Relaxed surfaces of Al3RbN12Ti6Na2 (P-3m1)

Miller indices refer to the conventional cell with roughly a = 3.0 Å, c = 32.0 Å. A slab's termination, or an adsorbate's site, needn't be the most stable one. Unless it was free, the lattice is the bulk crystal's, which may come from another functional.

A (0001) slab (6 Al, 24 N, 4 Na, 2 Rb and 12 Ti atoms), relaxed in r2SCAN+rVV10 with the first 38 atoms held:
48
Lattice="2.992 0 0 0 5.1823 0 0 0 47.9282" pbc="T T F"
N 0 0 12.509
N 1.496 2.591 12.509
Al 0 1.727 13.633
Al 1.496 4.319 13.633
N 1.496 0.864 14.757
N 0 3.455 14.757
Ti 0 0 16.119
Ti 1.496 2.591 16.119
N 0 1.727 17.058
N 1.496 4.319 17.058
Na 1.496 0.864 18.799
Na 0 3.455 18.799
N 0 0 20.539
N 1.496 2.591 20.539
Ti 0 1.727 21.478
Ti 1.496 4.319 21.478
N 1.496 0.864 22.84
N 0 3.455 22.84
Al 0 0 23.964
Al 1.496 2.591 23.964
N 0 1.727 25.088
N 1.496 4.319 25.088
Ti 1.496 0.864 26.45
Ti 0 3.455 26.45
N 0 0 27.389
N 1.496 2.591 27.389
Na 0 1.727 29.13
Na 1.496 4.319 29.13
N 1.496 0.864 30.87
N 0 3.455 30.87
Ti 0 0 31.809
Ti 1.496 2.591 31.809
N 0 1.727 33.171
N 1.496 4.319 33.171
Al 1.496 0.864 34.295
Al 0 3.455 34.295
N 0 0 35.419
N 1.496 2.591 35.419
Rb 0 0.031 8.137
N 0 1.717 10.229
N 1.496 4.331 10.208
Ti 0 3.444 11.103
Ti 1.496 0.877 11.166
Ti 0 1.714 36.763
Ti 1.496 4.33 36.825
N 1.496 0.875 37.699
N 0 3.443 37.72
Rb 1.496 2.56 39.792

A (01-13) slab (15 Al, 60 N, 10 Na, 5 Rb and 30 Ti atoms), relaxed in r2SCAN+rVV10 with the first 66 atoms held:
120
Lattice="2.992 0 0 -1.496 32.958 0 0 0 31.1529" pbc="T T F"
N 1.496 6.507 12.228
Al 0 32.347 12.178
N 1.496 20.604 12.362
Ti 1.496 12.659 12.513
Na 1.496 27.123 12.557
N 0 0.685 12.753
Ti 0 7.623 12.846
Al 0 21.9 12.936
N 0 29.018 12.986
N 0 13.774 13.131
Ti 1.496 2.213 13.27
N 1.496 9.151 13.364
Rb 1.496 16.173 13.437
N 1.496 23.196 13.51
Ti 1.496 30.134 13.604
N 0 18.572 13.744
N 0 3.328 13.888
Al 0 10.447 13.938
Ti 0 24.724 14.028
N 0 31.662 14.122
Na 1.496 5.224 14.317
Ti 1.496 19.688 14.362
N 1.496 11.743 14.513
N 1.496 25.839 14.646
Al 0 0 14.696
N 0 7.118 14.746
N 0 21.215 14.88
Ti 0 13.27 15.031
Na 0 27.734 15.075
N 1.496 1.296 15.271
Ti 1.496 8.234 15.364
Al 1.496 22.511 15.454
N 1.496 29.63 15.504
N 1.496 14.386 15.649
Ti 0 2.824 15.789
N 0 9.762 15.882
Rb 0 16.785 15.955
N 0 23.807 16.028
Ti 0 30.745 16.122
N 1.496 19.183 16.262
N 1.496 3.94 16.406
Al 1.496 11.058 16.456
Ti 1.496 25.335 16.546
N 1.496 32.273 16.64
Na 0 5.835 16.835
Ti 0 20.299 16.88
N 0 12.354 17.031
Al 1.496 0.611 17.214
N 0 26.451 17.164
N 1.496 7.73 17.264
N 1.496 21.827 17.398
Ti 1.496 13.881 17.549
Na 1.496 28.346 17.593
N 0 1.907 17.789
Ti 0 8.846 17.882
Al 0 23.122 17.972
N 0 30.241 18.022
N 0 14.997 18.167
Ti 1.496 3.435 18.307
N 1.496 10.373 18.4
Rb 1.496 17.396 18.473
N 1.496 24.418 18.547
Ti 1.496 31.357 18.64
N 0 19.795 18.78
N 0 4.551 18.925
Al 0 11.669 18.974
N 0 28.144 7.883
N 0 17.827 8.477
Ti 1.496 29.027 8.488
Ti 1.496 18.682 9.159
N 0 30.605 9.256
N 0 6.299 9.642
Na 0 26.66 9.669
Rb 0 15.69 9.839
Al 1.496 31.693 9.843
N 0 20.2 9.947
N 1.496 0.126 10.299
Ti 1.496 7.13 10.296
N 1.496 28.396 10.435
Al 1.496 21.242 10.56
Ti 0 1.442 10.904
N 0 8.749 10.973
N 0 22.672 11.039
Ti 0 29.492 11.025
N 1.496 17.946 11.091
N 1.496 2.638 11.363
Na 0 4.624 11.381
Al 1.496 9.808 11.539
Ti 0 19.008 11.741
Ti 1.496 23.931 11.671
N 1.496 31.087 11.704
N 0 11.293 11.994
N 0 25.19 12.078
Ti 1.496 21.053 19.223
Ti 0 25.976 19.161
N 0 32.775 19.162
Na 1.496 6.446 19.521
N 1.496 12.918 19.459
Al 0 1.228 19.601
N 0 8.377 19.825
N 1.496 27.055 19.774
N 0 22.327 19.865
Ti 0 14.559 20.14
N 1.496 2.375 20.206
Ti 1.496 9.619 20.243
Al 1.496 23.761 20.354
Na 0 28.764 20.644
Ti 0 3.926 20.799
N 1.496 15.622 20.783
N 0 10.903 20.861
N 0 24.811 20.959
Al 1.496 12.319 21.3
N 1.496 4.88 21.532
Ti 1.496 26.382 21.73
N 0 13.376 21.91
Rb 0 17.88 21.984
N 0 27.249 22.363
Na 0 6.305 22.511
Ti 1.496 14.894 22.71
N 0 15.749 23.394

A (01-13) slab (15 Al, 60 N, 10 Na, 5 Rb and 30 Ti atoms), relaxed in r2SCAN+rVV10 with the first 66 atoms held:
120
Lattice="2.992 0 0 -1.496 32.958 0 0 0 31.1529" pbc="T T F"
N 1.496 6.507 12.228
Al 0 32.347 12.178
N 1.496 20.604 12.362
Ti 1.496 12.659 12.513
Na 1.496 27.123 12.557
N 0 0.685 12.753
Ti 0 7.623 12.846
Al 0 21.9 12.936
N 0 29.018 12.986
N 0 13.774 13.131
Ti 1.496 2.213 13.27
N 1.496 9.151 13.364
Rb 1.496 16.173 13.437
N 1.496 23.196 13.51
Ti 1.496 30.134 13.604
N 0 18.572 13.744
N 0 3.328 13.888
Al 0 10.447 13.938
Ti 0 24.724 14.028
N 0 31.662 14.122
Na 1.496 5.224 14.317
Ti 1.496 19.688 14.362
N 1.496 11.743 14.513
N 1.496 25.839 14.646
Al 0 0 14.696
N 0 7.118 14.746
N 0 21.215 14.88
Ti 0 13.27 15.031
Na 0 27.734 15.075
N 1.496 1.296 15.271
Ti 1.496 8.234 15.364
Al 1.496 22.511 15.454
N 1.496 29.63 15.504
N 1.496 14.386 15.649
Ti 0 2.824 15.789
N 0 9.762 15.882
Rb 0 16.785 15.955
N 0 23.807 16.028
Ti 0 30.745 16.122
N 1.496 19.183 16.262
N 1.496 3.94 16.406
Al 1.496 11.058 16.456
Ti 1.496 25.335 16.546
N 1.496 32.273 16.64
Na 0 5.835 16.835
Ti 0 20.299 16.88
N 0 12.354 17.031
Al 1.496 0.611 17.214
N 0 26.451 17.164
N 1.496 7.73 17.264
N 1.496 21.827 17.398
Ti 1.496 13.881 17.549
Na 1.496 28.346 17.593
N 0 1.907 17.789
Ti 0 8.846 17.882
Al 0 23.122 17.972
N 0 30.241 18.022
N 0 14.997 18.167
Ti 1.496 3.435 18.307
N 1.496 10.373 18.4
Rb 1.496 17.396 18.473
N 1.496 24.418 18.547
Ti 1.496 31.357 18.64
N 0 19.795 18.78
N 0 4.551 18.925
Al 0 11.669 18.974
N 0 28.142 7.884
N 0 17.828 8.477
Ti 1.496 29.027 8.489
Ti 1.496 18.682 9.16
N 0 30.605 9.255
N 0 6.295 9.641
Na 0 26.659 9.672
Rb 0 15.692 9.843
Al 1.496 31.693 9.843
N 0 20.199 9.948
N 1.496 0.127 10.299
Ti 1.496 7.13 10.293
N 1.496 28.397 10.436
Al 1.496 21.245 10.56
Ti 0 1.442 10.904
N 0 8.75 10.976
N 0 22.671 11.039
Ti 0 29.492 11.026
N 1.496 17.946 11.091
N 1.496 2.638 11.364
Na 0 4.624 11.372
Al 1.496 9.81 11.539
Ti 0 19.009 11.74
Ti 1.496 23.933 11.67
N 1.496 31.088 11.704
N 0 11.292 11.996
N 0 25.192 12.077
Ti 1.496 21.053 19.224
Ti 0 25.974 19.158
N 0 32.777 19.171
Na 1.496 6.432 19.43
N 1.496 12.913 19.464
Al 0 1.236 19.608
N 1.496 27.054 19.772
N 0 8.358 19.853
N 0 22.329 19.867
Ti 0 14.559 20.137
N 1.496 2.39 20.212
Ti 1.496 9.625 20.244
Al 1.496 23.761 20.354
Na 0 28.76 20.628
Ti 0 3.957 20.802
N 1.496 15.619 20.781
N 0 10.897 20.867
N 0 24.812 20.96
Al 1.496 12.324 21.306
N 1.496 4.95 21.482
Ti 1.496 26.385 21.725
N 0 13.373 21.917
Rb 0 17.887 21.97
Na 0 6.558 22.153
N 0 27.254 22.358
Ti 1.496 14.899 22.71
N 0 15.755 23.39

A (01-12) slab (12 Al, 48 N, 8 Na, 4 Rb and 24 Ti atoms), relaxed in r2SCAN+rVV10 with the first 42 atoms held:
96
Lattice="2.992 0 0 0 32.4447 0 0 0 27.7057" pbc="T T F"
N 0 21.137 11.846
N 0 31.611 11.901
N 1.496 3.795 12.027
N 0 9.641 11.956
N 1.496 25.765 11.972
N 1.496 14.268 12.082
Al 1.496 22.384 12.519
Na 0 27.621 12.546
Al 1.496 0.414 12.574
Na 0 5.651 12.601
Al 1.496 10.888 12.629
Rb 0 16.636 12.574
N 1.496 19.004 13.066
N 1.496 29.477 13.121
N 0 1.661 13.247
N 1.496 7.507 13.176
N 0 23.632 13.192
N 0 12.135 13.302
Ti 0 20.068 13.768
Ti 1.496 25.115 13.827
Ti 0 30.542 13.824
Ti 1.496 3.144 13.882
Ti 0 8.572 13.879
Ti 1.496 13.618 13.937
N 1.496 21.551 14.404
N 1.496 10.055 14.514
N 0 26.179 14.53
N 1.496 32.025 14.459
N 0 4.209 14.585
N 0 14.682 14.64
Al 0 0.828 15.132
Rb 1.496 17.05 15.132
Al 0 22.798 15.077
Na 1.496 28.035 15.104
Na 1.496 6.065 15.159
Al 0 11.302 15.187
N 0 19.418 15.624
N 0 7.921 15.734
N 1.496 24.046 15.75
N 0 29.891 15.679
N 1.496 2.075 15.805
N 1.496 12.549 15.86
N 1.496 18.66 7.772
N 1.496 28.98 7.944
N 1.496 7.019 7.994
Ti 0 19.464 8.506
Ti 0 29.829 8.594
Ti 0 7.864 8.651
Rb 1.496 16.422 9.017
N 1.496 20.929 9.416
N 1.496 9.409 9.528
N 1.496 31.376 9.473
Na 1.496 5.409 9.647
Na 1.496 27.374 9.599
Al 0 21.931 10.101
Al 0 32.388 10.139
Al 0 10.427 10.199
N 0 18.59 10.379
N 0 29.058 10.509
N 0 7.089 10.562
N 1.496 1.344 10.747
N 1.496 23.321 10.696
N 1.496 11.819 10.798
Ti 1.496 19.599 11.098
Ti 1.496 8.13 11.22
Ti 1.496 30.097 11.166
Ti 0 24.532 11.436
Ti 0 2.558 11.487
Ti 0 13.051 11.543
Ti 1.496 20.636 16.163
Ti 1.496 31.129 16.219
Ti 1.496 9.155 16.27
Ti 0 3.589 16.54
Ti 0 25.556 16.486
Ti 0 14.088 16.608
N 0 21.867 16.908
N 0 10.366 17.009
N 0 32.342 16.958
N 1.496 26.597 17.143
N 1.496 4.629 17.196
N 1.496 15.097 17.327
Al 1.496 23.259 17.507
Al 1.496 1.299 17.567
Al 1.496 11.755 17.605
Na 0 6.312 18.107
Na 0 28.277 18.058
N 0 2.31 18.233
N 0 24.278 18.178
N 0 12.757 18.289
Rb 0 17.265 18.689
Ti 1.496 3.857 19.112
Ti 1.496 25.822 19.055
Ti 1.496 14.222 19.199
N 0 26.667 19.712
N 0 4.706 19.761
N 0 15.027 19.934

A (01-11) slab (12 Al, 48 N, 8 Na, 4 Rb and 24 Ti atoms), relaxed in r2SCAN+rVV10 with the first 45 atoms held:
96
Lattice="2.992 0 0 -1.496 32.1328 0 0 0 29.1499" pbc="T T F"
Ti 1.496 29.933 12.207
N 1.496 7.232 12.31
Rb 0 16.38 12.437
N 1.496 25.528 12.563
Ti 1.496 2.827 12.667
N 0 11.835 12.804
Al 1.496 22.114 12.839
N 0 31.361 12.958
Ti 0 8.237 13.095
N 1.496 18.701 13.115
Na 0 27.332 13.284
N 0 3.832 13.452
Ti 1.496 13.263 13.555
N 0 23.304 13.61
Al 0 0.418 13.728
N 1.496 9.665 13.846
Ti 0 19.706 13.901
N 1.496 29.137 14.004
Na 1.496 5.636 14.172
N 0 14.268 14.341
Ti 1.496 24.732 14.361
N 1.496 1.608 14.498
Al 0 10.854 14.617
N 1.496 21.133 14.652
Ti 0 30.142 14.789
N 0 7.441 14.893
Rb 1.496 16.589 15.019
N 0 25.737 15.146
Ti 0 3.035 15.249
N 1.496 12.044 15.387
Al 0 22.323 15.422
N 1.496 31.57 15.54
Ti 1.496 8.446 15.678
N 0 18.91 15.698
Na 1.496 27.541 15.866
N 1.496 4.041 16.035
Ti 0 13.472 16.138
N 1.496 23.513 16.192
Al 1.496 0.627 16.311
N 0 9.874 16.429
Ti 1.496 19.915 16.483
N 0 29.346 16.587
Na 0 5.845 16.755
N 1.496 14.476 16.923
Ti 0 24.941 16.943
N 1.496 18.771 7.85
Ti 0 19.513 8.644
Rb 1.496 16.42 8.905
N 1.496 29.089 8.855
Ti 0 29.872 9.59
N 0 7.061 9.746
Al 0 10.516 9.737
N 1.496 20.898 9.686
N 1.496 11.636 10.196
Ti 1.496 7.896 10.404
N 0 18.499 10.441
Al 0 21.842 10.442
Na 1.496 27.354 10.386
N 1.496 31.343 10.538
Ti 0 12.879 11.14
N 1.496 23.188 11.109
Ti 1.496 19.44 11.234
Al 1.496 0.185 11.258
N 0 9.515 11.327
Na 0 5.55 11.424
N 0 28.952 11.419
N 1.496 14.009 11.613
N 0 1.553 11.943
Ti 0 24.337 11.935
Al 1.496 10.527 12.107
N 0 20.964 12.178
N 0 1.772 16.965
N 0 21.195 17.214
Ti 1.496 30.542 17.219
Al 1.496 11.116 17.271
N 1.496 7.613 17.465
N 1.496 25.924 17.729
N 0 12.259 17.774
Ti 1.496 3.273 17.894
Al 1.496 22.558 17.891
N 0 31.691 18.046
Ti 0 8.919 18.166
Rb 0 16.585 18.462
N 0 4.236 18.633
N 0 23.535 18.615
Al 0 0.916 18.728
Ti 1.496 13.539 18.722
N 1.496 9.913 18.811
Na 0 27.526 18.761
N 1.496 1.868 19.467
N 0 14.324 19.547
Na 1.496 5.944 19.607
Ti 1.496 25.008 19.558
N 0 25.79 20.294
Ti 0 3.353 20.468
N 1.496 4.142 21.176

A (10-13) slab (15 Al, 60 N, 10 Na, 5 Rb and 30 Ti atoms), relaxed in r2SCAN+rVV10 with the first 58 atoms held:
120
Lattice="2.992 0 0 1.496 32.958 0 0 0 30.4025" pbc="T T F"
Ti 1.496 21.668 12.24
N 1.496 0.273 12.38
N 2.992 3.859 12.362
Al 2.992 19.048 12.493
Ti 1.496 16.428 12.746
N 1.496 30.791 12.677
Rb 2.992 13.118 12.831
Ti 1.496 9.807 12.917
N 2.992 28.403 12.986
Al 2.992 7.187 13.17
N 2.992 22.376 13.301
N 1.496 25.963 13.283
Ti 1.496 4.568 13.423
Na 2.992 1.76 13.63
N 1.496 19.936 13.598
Ti 2.992 31.911 13.838
N 2.992 17.549 13.907
N 2.992 10.515 13.977
Al 1.496 29.291 14.091
N 1.496 15.109 14.204
N 1.496 8.076 14.274
Ti 2.992 26.671 14.343
N 2.992 5.688 14.583
Na 1.496 23.864 14.551
Ti 2.992 21.057 14.758
N 1.496 3.248 14.88
N 1.496 32.62 14.898
Al 1.496 18.437 15.011
N 2.992 30.18 15.195
Rb 1.496 12.507 15.35
Ti 2.992 15.817 15.264
Ti 2.992 9.196 15.435
N 1.496 27.792 15.504
Al 1.496 6.576 15.688
N 1.496 21.765 15.819
N 2.992 25.352 15.801
Ti 2.992 3.956 15.941
Na 1.496 1.149 16.148
N 2.992 19.325 16.116
N 1.496 16.937 16.425
Ti 1.496 31.3 16.356
N 1.496 9.904 16.495
Al 2.992 28.68 16.609
N 2.992 14.498 16.722
N 2.992 7.465 16.792
Ti 1.496 26.06 16.861
N 1.496 5.077 17.101
Na 2.992 23.253 17.069
Ti 1.496 20.446 17.276
N 2.992 2.637 17.398
N 2.992 32.008 17.416
Al 2.992 17.826 17.529
N 1.496 29.568 17.713
Ti 1.496 15.206 17.782
Rb 2.992 11.895 17.868
Ti 1.496 8.585 17.953
N 2.992 27.18 18.022
Al 2.992 5.965 18.206
N 1.496 27.069 8.192
N 2.992 29.693 8.303
Al 1.496 19.045 8.469
N 2.992 20.029 8.459
N 1.496 17.294 9.033
Ti 2.992 27.827 8.954
N 2.992 8.173 9.136
Al 1.496 7.192 9.179
Na 1.496 25.024 9.236
Al 1.496 30.308 9.171
Rb 1.496 14.42 9.395
N 1.496 5.445 9.764
Ti 2.992 21.498 9.791
N 1.496 22.611 10.317
N 2.992 31.395 10.281
Ti 2.992 17.324 10.353
Ti 2.992 9.647 10.478
N 1.496 28.94 10.593
N 2.992 26.413 10.708
Ti 2.992 5.391 11.031
N 1.496 10.736 11.019
Na 1.496 2.514 11.07
N 2.992 20.56 11.334
Ti 1.496 32.206 11.394
N 2.992 15.754 11.486
N 1.496 18.112 11.57
Ti 1.496 27.183 11.635
Al 2.992 29.698 11.561
Na 2.992 24.427 11.916
N 2.992 8.693 12.016
N 1.496 6.229 12.25
Ti 1.496 3.468 18.427
N 1.496 18.785 18.433
N 2.992 21.149 18.509
N 1.496 24.869 18.617
N 2.992 16.319 18.696
Na 2.992 0.69 18.86
Ti 2.992 30.814 18.939
N 1.496 6.899 19.123
N 2.992 9.254 19.22
Al 1.496 28.364 19.179
Ti 2.992 25.844 19.319
N 2.992 4.471 19.384
N 1.496 14.25 19.664
Ti 2.992 19.573 19.694
Na 1.496 22.39 19.837
N 1.496 31.505 19.974
Ti 2.992 15.332 20.218
N 2.992 28.935 20.183
Ti 2.992 7.678 20.347
N 1.496 2.379 20.437
Ti 2.992 3.491 20.922
N 1.496 19.486 20.964
Rb 1.496 10.587 21.295
Al 1.496 17.744 21.549
Ti 1.496 30.161 21.5
Na 2.992 32.908 21.538
N 2.992 16.759 21.6
N 1.496 7.69 21.666
Al 1.496 5.939 22.236
N 2.992 4.953 22.264
N 2.992 30.722 22.407

A (10-11) slab (12 Al, 48 N, 8 Na, 4 Rb and 24 Ti atoms), relaxed in r2SCAN+rVV10 with the first 45 atoms held:
96
Lattice="2.992 0 0 1.496 32.1328 0 0 0 29.3659" pbc="T T F"
N 1.496 8.69 12.412
N 1.496 30.455 12.44
N 2.992 20.089 12.468
Ti 2.992 1.921 12.731
Ti 1.496 12.288 12.703
Ti 2.992 23.687 12.759
N 2.992 6.326 13.088
N 1.496 17.726 13.143
N 2.992 28.092 13.115
Al 2.992 9.74 13.364
Al 1.496 21.139 13.419
Al 2.992 31.506 13.392
N 2.992 13.153 13.64
N 1.496 2.787 13.668
N 1.496 24.553 13.696
Ti 1.496 7.192 14.024
Ti 2.992 18.592 14.08
Ti 1.496 28.958 14.052
N 2.992 0.424 14.343
N 1.496 10.79 14.315
N 2.992 22.19 14.371
Na 2.992 4.452 14.669
Rb 1.496 15.335 14.683
Na 2.992 26.218 14.697
N 2.992 8.481 14.995
N 2.992 30.246 15.023
N 1.496 19.88 15.051
Ti 1.496 1.712 15.314
Ti 2.992 12.079 15.286
Ti 1.496 23.478 15.342
N 1.496 6.117 15.67
N 2.992 17.517 15.726
N 1.496 27.883 15.698
Al 1.496 9.531 15.946
Al 2.992 20.93 16.002
Al 1.496 31.297 15.974
N 1.496 12.944 16.223
N 2.992 2.578 16.25
N 2.992 24.344 16.278
Ti 2.992 6.983 16.607
Ti 2.992 28.749 16.635
Ti 1.496 18.383 16.663
N 1.496 0.215 16.926
N 2.992 10.581 16.898
N 1.496 21.981 16.954
N 2.992 28.844 7.972
Ti 1.496 29.496 8.819
Na 2.992 26.796 9.11
N 1.496 21.369 9.374
Al 2.992 20.396 9.517
N 2.992 30.791 10.034
N 2.992 9.193 10.102
N 2.992 18.704 10.278
N 1.496 6.604 10.442
Ti 1.496 23.1 10.371
N 1.496 28.283 10.466
N 2.992 24.292 10.696
Al 1.496 9.906 10.878
Al 1.496 31.651 10.922
Ti 2.992 7.474 11.112
Rb 2.992 16.057 11.118
Ti 2.992 29.154 11.372
Ti 1.496 19.026 11.585
N 1.496 0.772 11.806
N 2.992 11.192 11.795
Na 1.496 4.918 11.901
Na 1.496 26.371 11.934
N 1.496 22.464 12.057
Na 1.496 4.224 17.402
N 2.992 19.611 17.364
N 1.496 8.248 17.534
N 1.496 29.905 17.557
Na 1.496 25.647 17.664
Rb 2.992 15.365 17.789
Ti 1.496 11.984 17.932
Ti 2.992 23.057 17.858
Ti 2.992 1.487 17.999
Al 2.992 31.128 18.431
Al 2.992 9.54 18.478
N 2.992 6.097 18.57
N 1.496 17.81 18.744
N 1.496 2.348 18.916
N 2.992 12.735 18.942
Ti 1.496 7.179 19.078
Ti 2.992 19 19.055
N 1.496 23.369 19.126
N 1.496 31.98 19.33
N 1.496 10.207 19.427
Al 1.496 21.699 19.918
N 2.992 20.725 20.068
Na 2.992 3.753 20.268
Ti 1.496 1.11 20.555
Ti 2.992 11.494 20.573
Rb 1.496 14.581 20.999
N 2.992 1.746 21.42
N 1.496 12.098 21.487
